Relaxed crystal structures

CdGa2Se4 (Pc), relaxed in r2SCAN+rVV10:
{"group": "Pn", "cell": {"a": 8.079, "b": 6.772, "c": 6.513, "beta": 90.19}, "sites": [["Cd", "2a", 0.125, 0.1659, 0.5], ["Ga", "2a", 0.128, 0.821, 0.0015], ["Ga", "2a", 0.3763, 0.3238, 0.0002], ["Se", "2a", 0.1373, 0.7949, 0.3728], ["Se", "2a", 0.3915, 0.3548, 0.3702], ["Se", "2a", 0.1184, 0.1654, 0.9079], ["Se", "2a", 0.3601, 0.6518, 0.8507]]}

CdGa2Se4 (C2221), relaxed in r2SCAN+rVV10:
{"group": "C222_1", "cell": {"a": 9.905, "b": 8.891, "c": 8.276}, "sites": [["Cd", "4a", 0.8244, 0, 0], ["Ga", "4a", 0.1729, 0, 0], ["Ga", "4b", 0, 0.3353, 0.25], ["Se", "8c", 0.0179, 0.2127, -0.006], ["Se", "8c", 0.3158, 0.0193, 0.2322]]}

CdGa2Se4 (R3), relaxed in r2SCAN+rVV10:
{"group": "R3", "cell": {"a": 14.277, "c": 9.639}, "sites": [["Cd", "9b", 0.149, 0.6128, 0.25], ["Ga", "9b", 0.084, 0.3128, 0.2483], ["Ga", "9b", 0.3002, 0.2317, 0.2543], ["Se", "9b", 0.0768, 0.308, -0.0075], ["Se", "9b", 0.1672, 0.6146, 0.9779], ["Se", "9b", 0.284, 0.218, 0.0038], ["Se", "9b", 0.5317, 0.143, 0.0304]]}

CdGa2Se4 (R3), relaxed in r2SCAN+rVV10:
{"group": "R3", "cell": {"a": 14.269, "c": 19.341}, "sites": [["Cd", "9b", 0.9332, 0.6908, 0.126], ["Cd", "9b", 0.6963, 0.777, 0.6272], ["Ga", "9b", 0.9197, 0.6897, 0.6281], ["Ga", "9b", 0.8387, 0.3824, 0.1239], ["Ga", "9b", 0.8477, 0.3819, 0.622], ["Ga", "9b", 0.6839, 0.7572, 0.1281], ["Se", "9b", 0.9494, 0.7091, 0.9918], ["Se", "9b", 0.9221, 0.7186, 0.5047], ["Se", "9b", 0.8309, 0.3915, 0], ["Se", "9b", 0.835, 0.3724, 0.4978], ["Se", "9b", 0.6935, 0.7804, 0.0026], ["Se", "9b", 0.692, 0.7831, 0.4903], ["Se", "9b", 0.4585, 0.8395, 0.0052], ["Se", "9b", 0.4541, 0.8368, 0.5114]]}
